Relaxed crystal structures

La2Ge2VN5 (Amm2), relaxed in r2SCAN:
{"group": "Amm2", "cell": {"a": 5.784, "b": 3.698, "c": 14.188}, "sites": [["La", "2a", 0, 0, 0], ["La", "2b", 0.5, 0, 0.1662], ["Ge", "2a", 0, 0, 0.3061], ["Ge", "2a", 0, 0, 0.6949], ["V", "2b", 0.5, 0, 0.4572], ["N", "2b", 0.5, 0, 0.9984], ["N", "4c", 0.2419, 0, 0.3896], ["N", "4c", 0.2415, 0, 0.6119]]}

La2Ge2VN5 (P-421m), relaxed in r2SCAN:
{"group": "P-42_1m", "cell": {"a": 8.179, "c": 4.832}, "sites": [["La", "4e", 0.3243, 0.1757, 0.4784], ["V", "2a", 0, 0, 0], ["Ge", "4e", 0.1396, 0.3604, 0.9883], ["N", "2c", 0.5, 0, 0.2015], ["N", "8f", 0.0799, 0.1639, 0.7855]]}

La2Ge2VN5 (Cmc21), relaxed in r2SCAN:
{"group": "Cmc2_1", "cell": {"a": 24.286, "b": 4.792, "c": 5.842}, "sites": [["V", "4a", 0, 0.1608, 0.945], ["N", "4a", 0, 0.1468, 0.6272], ["N", "8b", 0.0679, 0.2879, -0.004], ["La", "8b", 0.1026, 0.2689, 0.5901], ["Ge", "8b", 0.2243, 0.4585, 0.0694], ["N", "8b", 0.1769, 0.4918, 0.32]]}

La2Ge2VN5 (Cmc21), no spin, relaxed in r2SCAN:
{"group": "Cmc2_1", "cell": {"a": 21.302, "b": 5.572, "c": 5.751}, "sites": [["V", "4a", 0, 0.2084, 0.945], ["N", "4a", 0, -0.0181, 0.7136], ["N", "8b", 0.07, 0.3628, -0.096], ["La", "8b", 0.0962, 0.2343, 0.4828], ["Ge", "8b", 0.2281, 0.0461, -0.0271], ["N", "8b", 0.1742, 0.0051, 0.2235]]}

La2Ge2VN5 (C2/c), relaxed in r2SCAN:
{"group": "C2/c", "cell": {"a": 8.365, "b": 9.707, "c": 8.568, "beta": 108.99}, "sites": [["V", "4e", 0, 0.2666, 0.25], ["N", "4e", 0.5, 0.3332, 0.25], ["N", "8f", 0.1849, 0.3733, 0.2939], ["N", "8f", 0.4951, 0.3492, 0.5791], ["Ge", "8f", 0.3813, 0.2481, 0.3732], ["La", "8f", 0.7149, 0.4677, 0.4555]]}

La2Ge2VN5 (C2), relaxed in r2SCAN:
{"group": "C2", "cell": {"a": 11.122, "b": 4.086, "c": 7.014, "beta": 106.38}, "sites": [["V", "2a", 0, 0, 0], ["N", "2b", 0, 0.7046, 0.5], ["N", "4c", 0.9289, 0.2349, 0.1634], ["N", "4c", 0.1288, 0.7594, 0.1465], ["Ge", "4c", 0.076, 0.4445, 0.3386], ["La", "4c", 0.8067, 0.7401, 0.2287]]}

La2Ge2VN5 (P-1), relaxed in r2SCAN:
{"group": "P-1", "cell": {"a": 5.688, "b": 6.009, "c": 9.322, "alpha": 90.17, "beta": 90.43, "gamma": 88.32}, "sites": [["V", "1a", 0, 0, 0], ["V", "1e", 0.5, 0.5, 0], ["N", "2i", 0.2687, 0.266, 0.022], ["N", "2i", 0.009, 0.9241, 0.2002], ["N", "2i", 0.4805, 0.5906, 0.2083], ["La", "2i", 0.5023, 0.991, 0.1944], ["La", "2i", 0.0162, 0.5068, 0.1939], ["Ge", "2i", 0.0059, 0.0787, 0.3802], ["Ge", "2i", 0.5005, 0.425, 0.3798], ["N", "2i", 0.2615, 0.2393, 0.3566], ["N", "2i", 0.7591, 0.2594, 0.3331]]}

La2Ge2VN5 (C2), relaxed in r2SCAN:
{"group": "C2", "cell": {"a": 7.784, "b": 8.37, "c": 5.794, "beta": 119.45}, "sites": [["V", "2a", 0, 0, 0], ["N", "2a", 0, 0.4511, 0], ["N", "4c", 0.9438, 0.1282, 0.2036], ["N", "4c", 0.2191, 0.8922, 0.2309], ["Ge", "4c", 0.7973, 0.3102, -0.0243], ["La", "4c", 0.2158, 0.6155, 0.3965]]}

La2Ge2VN5 (P-4), relaxed in r2SCAN:
{"group": "P-4", "cell": {"a": 8.191, "c": 5.007}, "sites": [["V", "1a", 0, 0, 0], ["V", "1d", 0.5, 0.5, 0.5], ["La", "4h", 0.307, 0.1626, 0.4434], ["Ge", "4h", 0.165, 0.3677, 0.9552], ["N", "2g", 0, 0.5, 0.81], ["N", "4h", 0.09, 0.1583, 0.7927], ["N", "4h", 0.323, 0.431, 0.682]]}

La2Ge2VN5 (P21), relaxed in r2SCAN:
{"group": "P2_1", "cell": {"a": 7.839, "b": 7.795, "c": 5.187, "beta": 87.58}, "sites": [["V", "2a", 0.7428, 0, 0.0022], ["Ge", "2a", 0.8599, 0.3994, 0.9731], ["Ge", "2a", 0.6211, 0.6306, 0.9869], ["N", "2a", 0.7956, 0.19, 0.8169], ["N", "2a", 0.076, 0.4436, 0.811], ["N", "2a", 0.6908, 0.8251, 0.7817], ["N", "2a", 0.4405, 0.5478, 0.7761], ["N", "2a", 0.8623, 0.3873, 0.3235], ["La", "2a", 0.9396, 0.6871, 0.5072], ["La", "2a", 0.5834, 0.3176, 0.4983]]}

La2Ge2VN5 (Cc), no spin, relaxed in r2SCAN:
{"group": "Cc", "cell": {"a": 7.89, "b": 10.286, "c": 7.941, "beta": 104.07}, "sites": [["V", "4a", 0, 0.2408, 0.25], ["N", "4a", 0.1836, 0.3556, 0.2578], ["N", "4a", 0.4795, 0.3588, 0.5578], ["N", "4a", 0.5314, 0.3683, 0.9324], ["N", "4a", 0.8019, 0.3273, 0.2545], ["Ge", "4a", 0.4044, 0.2718, 0.343], ["Ge", "4a", 0.5944, 0.2481, 0.1263], ["N", "4a", 0.422, 0.0954, 0.3719], ["La", "4a", 0.7777, 0.4733, 0.5521], ["La", "4a", 0.2402, 0.4567, -0.0242]]}

La2Ge2VN5 (P212121), relaxed in r2SCAN:
{"group": "P2_12_12_1", "cell": {"a": 7.812, "b": 7.843, "c": 10.338}, "sites": [["V", "4a", 0.7525, 1.0054, 0.249], ["Ge", "4a", 0.8589, 0.3974, 0.2301], ["Ge", "4a", 0.6254, 0.6325, 0.2497], ["N", "4a", 0.8005, 0.1905, 0.145], ["N", "4a", 0.0671, 0.4502, 0.1452], ["N", "4a", 0.6971, 0.8249, 0.1495], ["N", "4a", 0.4308, 0.5553, 0.1518], ["N", "4a", 0.8738, 0.3901, 0.4056], ["La", "4a", 0.9347, 0.6632, 0.4963], ["La", "4a", 0.5701, 0.3098, 0.5027]]}

La2Ge2VN5 (P-4), relaxed in r2SCAN:
{"group": "P-4", "cell": {"a": 11.054, "c": 5.182}, "sites": [["V", "1a", 0, 0, 0], ["V", "1c", 0.5, 0.5, 0], ["V", "2g", 0, 0.5, -0.0276], ["Ge", "4h", 0.2489, 0.1459, 0.9726], ["Ge", "4h", 0.248, 0.3806, 0.9869], ["N", "4h", 0.1163, 0.0704, 0.8058], ["N", "4h", 0.3841, 0.0667, 0.8221], ["N", "4h", 0.3822, 0.4393, 0.7877], ["N", "4h", 0.1181, 0.4361, 0.7678], ["N", "4h", 0.2506, 0.1393, 0.3234], ["La", "4h", 0.0618, 0.2469, 0.4952], ["La", "4h", 0.4217, 0.2446, 0.5043]]}

Y2Ge2VN5 (P-421m), no spin, relaxed in r2SCAN:
{"group": "P-42_1m", "cell": {"a": 7.946, "c": 4.647}, "sites": [["Y", "4e", 0.3238, 0.1762, 0.4717], ["V", "2a", 0, 0, 0], ["Ge", "4e", 0.1429, 0.3571, 0.9913], ["N", "2c", 0.5, 0, 0.2056], ["N", "8f", 0.084, 0.1622, 0.7682]]}

Y2Ge2VN5 (P21), no spin, relaxed in r2SCAN:
{"group": "P2_1", "cell": {"a": 7.585, "b": 7.513, "c": 5.047, "beta": 86.07}, "sites": [["V", "2a", 0.7394, 0, 0.0024], ["Ge", "2a", 0.8573, 0.4094, 0.9796], ["Ge", "2a", 0.6192, 0.637, 0.9839], ["N", "2a", 0.7932, 0.1963, 0.8131], ["N", "2a", 0.0788, 0.4458, 0.7992], ["N", "2a", 0.6955, 0.8287, 0.7549], ["N", "2a", 0.4459, 0.5472, 0.7544], ["N", "2a", 0.8566, 0.3988, 0.3387], ["Y", "2a", 0.9486, 0.6937, 0.5075], ["Y", "2a", 0.5813, 0.3103, 0.5097]]}

La2Ge2VN5 (P212121), relaxed in r2SCAN:
{"group": "P2_12_12_1", "cell": {"a": 6.749, "b": 9.513, "c": 9.605}, "sites": [["La", "4a", 0.0574, 0.1501, 0.4989], ["La", "4a", 0.2173, 0.2751, 0.8846], ["Ge", "4a", 0.0906, 0.4074, 0.2613], ["Ge", "4a", 0.0993, 0.5015, 0.5907], ["V", "4a", 0.2194, 0.9026, 0.6953], ["N", "4a", 0.0263, 0.8489, 0.8218], ["N", "4a", 0.0748, 0.213, 0.2166], ["N", "4a", 0.1013, 0.8892, 0.5356], ["N", "4a", 0.1962, 0.9157, 0.2023], ["N", "4a", 0.2181, 0.4073, 0.4378]]}

La2Ge2AsN5 (P21), no spin, relaxed in r2SCAN:
{"group": "P2_1", "cell": {"a": 7.752, "b": 7.723, "c": 5.278, "beta": 87.77}, "sites": [["As", "2a", 0.7476, 0, 0.0019], ["Ge", "2a", 0.8599, 0.3943, 0.9723], ["Ge", "2a", 0.6204, 0.6282, 0.9916], ["N", "2a", 0.7961, 0.1854, 0.8058], ["N", "2a", 0.0762, 0.4415, 0.8039], ["N", "2a", 0.6894, 0.8267, 0.789], ["N", "2a", 0.4358, 0.5465, 0.7824], ["N", "2a", 0.8654, 0.3797, 0.3163], ["La", "2a", 0.9361, 0.6827, 0.5082], ["La", "2a", 0.584, 0.3189, 0.4937]]}

La2Ge2AsN5 (P212121), no spin, relaxed in r2SCAN:
{"group": "P2_12_12_1", "cell": {"a": 6.709, "b": 9.435, "c": 9.765}, "sites": [["La", "4a", 0.0577, 0.1431, 0.5002], ["La", "4a", 0.2197, 0.274, 0.8814], ["Ge", "4a", 0.098, 0.41, 0.2679], ["Ge", "4a", 0.0929, 0.5054, 0.5948], ["As", "4a", 0.2226, 0.8948, 0.6991], ["N", "4a", 0.0364, 0.8464, 0.8277], ["N", "4a", 0.0661, 0.2135, 0.2343], ["N", "4a", 0.105, 0.8837, 0.5383], ["N", "4a", 0.189, 0.9251, 0.2128], ["N", "4a", 0.2169, 0.4133, 0.4454]]}
